Relaxed structures from a DFT study of Ga on Si's site next to In on Si's site in Si (Fd-3m)

They can include metastable forms, forms that only their symmetry keeps from distorting, and reference structures, such as a clean host or a free molecule. Many lattices were held, and may come from another functional. Learned potentials proposed many of the starting structures, and made any amorphous part.

A supercell with the defect (1 Ga, 1 In and 214 Si atoms, charge -1, net moment 1 μB), relaxed in HSE06:
216
Lattice="16.3327 0 0 0 0 16.3327 0 -16.3327 0" pbc="T T T"
Si 6.126 -15.652 0.681
Si 11.587 -15.664 0.668
Si 3.435 -12.898 0.679
Si 8.853 -12.934 0.68
Si 14.304 -12.949 0.668
Si 0.682 -10.209 0.681
Si 6.137 -10.201 0.684
Si 11.573 -10.214 0.679
Si 3.406 -7.489 0.685
Si 8.84 -7.499 0.684
Si 14.292 -7.486 0.68
Si 0.684 -4.783 0.705
Si 6.129 -4.767 0.685
Si 11.537 -4.795 0.679
Si 3.424 -2.045 0.706
Si 8.848 -2.043 0.681
Si 0.822 -15.566 0.768
Si 14.201 -2.181 0.771
Si 4.769 -14.288 2.044
Si 10.221 -14.301 2.032
Si 2.047 -11.565 2.045
Si 7.492 -11.572 2.042
Si 12.94 -11.583 2.031
Si 10.212 -8.853 2.041
Si 4.768 -8.848 2.044
Si 15.653 -8.849 2.042
Si 7.488 -6.129 2.045
Si 12.928 -6.129 2.044
Si 10.204 -3.407 2.044
Si 7.488 -0.681 2.042
Si 15.682 -14.278 2.056
Si 2.04 -6.141 2.057
Si 4.781 -3.402 2.057
Si 15.644 -3.45 2.083
Si 2.091 -0.672 2.085
Si 12.913 -0.709 2.058
Si 3.436 -15.653 3.437
Si 8.853 -15.653 3.399
Si 14.303 -15.664 3.385
Si 0.682 -12.912 3.421
Si 6.13 -12.93 3.403
Si 11.576 -12.937 3.396
Si 3.406 -10.206 3.407
Si 8.85 -10.211 3.403
Si 14.292 -10.214 3.398
Si 0.682 -7.498 3.415
Si 6.125 -7.485 3.406
Si 11.569 -7.491 3.402
Si 3.404 -4.765 3.405
Si 8.845 -4.767 3.406
Si 14.293 -4.795 3.435
Si 0.681 -2.041 3.398
Si 6.138 -2.043 3.415
Si 11.549 -2.043 3.422
Si 2.047 -14.288 4.769
Si 7.492 -14.291 4.761
Si 12.94 -14.301 4.75
Si 4.767 -11.569 4.764
Si 10.213 -11.574 4.759
Si 15.655 -11.558 4.774
Si 12.93 -8.853 4.76
Si 2.046 -8.849 4.772
Si 7.487 -8.848 4.764
Si 4.763 -6.124 4.767
Si 10.208 -6.128 4.763
Si 15.652 -6.147 4.785
Si 2.04 -3.401 4.763
Si 7.489 -3.407 4.772
Si 12.927 -3.407 4.767
Si 4.787 -0.681 4.786
Si 10.196 -0.683 4.776
Si 15.655 -0.683 4.763
Si 0.682 -15.652 6.124
Si 11.572 -15.653 6.119
Si 6.138 -15.648 6.133
Si 3.406 -12.926 6.127
Si 8.85 -12.929 6.122
Si 14.292 -12.934 6.118
Si 0.683 -10.203 6.13
Si 6.125 -10.207 6.126
Si 11.568 -10.211 6.121
Si 3.403 -7.482 6.13
Si 8.846 -7.486 6.126
Si 14.287 -7.499 6.132
Si 0.681 -4.765 6.127
Si 6.121 -4.764 6.13
Si 11.565 -4.767 6.126
Si 3.404 -2.042 6.128
Si 8.841 -2.044 6.13
Si 14.291 -2.043 6.124
Si 4.767 -14.288 7.485
Si 10.211 -14.291 7.479
Si 15.652 -14.29 7.484
Si 2.046 -11.561 7.484
Si 7.487 -11.569 7.485
Si 12.93 -11.572 7.479
Si 4.764 -8.844 7.489
Si 10.208 -8.848 7.484
Si 15.652 -8.849 7.483
Si 2.042 -6.121 7.492
Si 7.483 -6.125 7.488
Si 12.927 -6.129 7.484
Si 4.76 -3.403 7.492
Si 10.2 -3.407 7.482
Si 15.651 -3.403 7.487
Si 2.042 -0.68 7.487
Si 7.488 -0.68 7.483
Si 12.929 -0.681 7.483
Si 14.291 -15.652 8.846
Si 3.406 -15.649 8.844
Si 8.839 -15.648 8.834
Si 0.682 -12.918 8.834
Si 6.124 -12.926 8.848
Si 11.568 -12.93 8.841
Si 8.846 -10.207 8.846
Si 14.287 -10.201 8.834
Si 0.68 -7.493 8.839
Si 11.565 -7.485 8.847
Si 14.287 -4.767 8.842
Si 0.678 -2.04 8.849
Si 6.133 -2.041 8.838
Si 11.556 -2.043 8.833
Si 3.403 -10.202 8.851
Si 6.12 -7.482 8.851
Si 3.394 -4.755 8.859
Si 8.842 -4.764 8.85
Si 2.04 -14.276 10.191
Si 7.486 -14.288 10.204
Si 12.927 -14.288 10.203
Si 4.763 -11.566 10.209
Si 10.208 -11.569 10.204
Si 15.652 -11.547 10.186
Si 2.042 -8.84 10.212
Si 7.483 -8.844 10.208
Si 12.927 -8.848 10.204
Si 4.758 -6.119 10.214
Si 10.204 -6.124 10.208
Si 15.65 -6.14 10.192
Si 2.032 -3.393 10.225
Si 7.479 -3.403 10.211
Si 12.914 -3.402 10.19
Si 4.78 -0.679 10.191
Si 10.185 -0.681 10.185
Si 15.65 -0.679 10.21
Si 11.535 -15.653 11.535
Si 0.685 -15.628 11.548
Si 14.292 -12.898 11.537
Si 14.265 -2.046 11.547
Si 6.128 -15.649 11.566
Si 3.403 -12.929 11.568
Si 8.844 -12.926 11.565
Si 0.68 -10.205 11.568
Si 6.121 -10.202 11.569
Si 11.565 -10.206 11.566
Si 3.394 -7.473 11.578
Si 8.841 -7.482 11.569
Si 14.287 -7.489 11.566
Si 0.652 -4.774 11.558
Si 6.112 -4.755 11.577
Si 11.567 -4.765 11.568
Si 3.415 -2.014 11.556
Si 8.844 -2.042 11.567
Si 4.78 -14.276 12.931
Si 10.203 -14.288 12.924
Si 15.644 -14.25 12.882
Si 2.04 -11.57 12.931
Si 7.488 -11.561 12.926
Si 12.927 -11.565 12.925
Si 4.759 -8.841 12.93
Si 10.2 -8.849 12.926
Si 15.651 -8.845 12.929
Si 2.032 -6.106 12.94
Si 7.479 -6.121 12.929
Si 12.915 -6.14 12.931
Si 4.746 -3.393 12.939
Si 10.208 -3.401 12.931
Si 15.585 -3.437 12.893
Si 7.484 -0.68 12.929
Si 12.887 -0.672 12.88
Si 2.08 -0.615 12.892
Si 14.204 -15.566 14.15
Ga 0.835 -2.195 14.136
Si 8.847 -15.652 14.289
Si 3.423 -15.628 14.287
Si 0.68 -12.935 14.291
Si 6.137 -12.918 14.29
Si 11.55 -12.912 14.29
Si 3.404 -10.206 14.291
Si 8.842 -10.203 14.289
Si 14.291 -10.209 14.289
Si 0.679 -7.483 14.293
Si 6.132 -7.493 14.292
Si 11.557 -7.498 14.29
Si 3.413 -4.773 14.32
Si 8.844 -4.765 14.291
Si 14.267 -4.783 14.287
Si 6.122 -2.04 14.293
Si 11.573 -2.041 14.29
Si 12.916 -14.278 15.622
Si 10.197 -11.558 15.649
Si 15.655 -11.57 15.649
Si 10.209 -0.683 15.649
Si 2.09 -14.25 15.66
Si 7.488 -14.29 15.652
Si 4.786 -11.547 15.652
Si 2.042 -8.845 15.653
Si 7.488 -8.849 15.652
Si 12.929 -8.849 15.651
Si 4.779 -6.14 15.654
Si 10.186 -6.147 15.652
Si 15.651 -6.121 15.653
Si 2.078 -3.437 15.719
Si 7.485 -3.403 15.653
Si 12.888 -3.45 15.66
Si 4.761 -0.679 15.654
In 15.617 -0.648 15.688
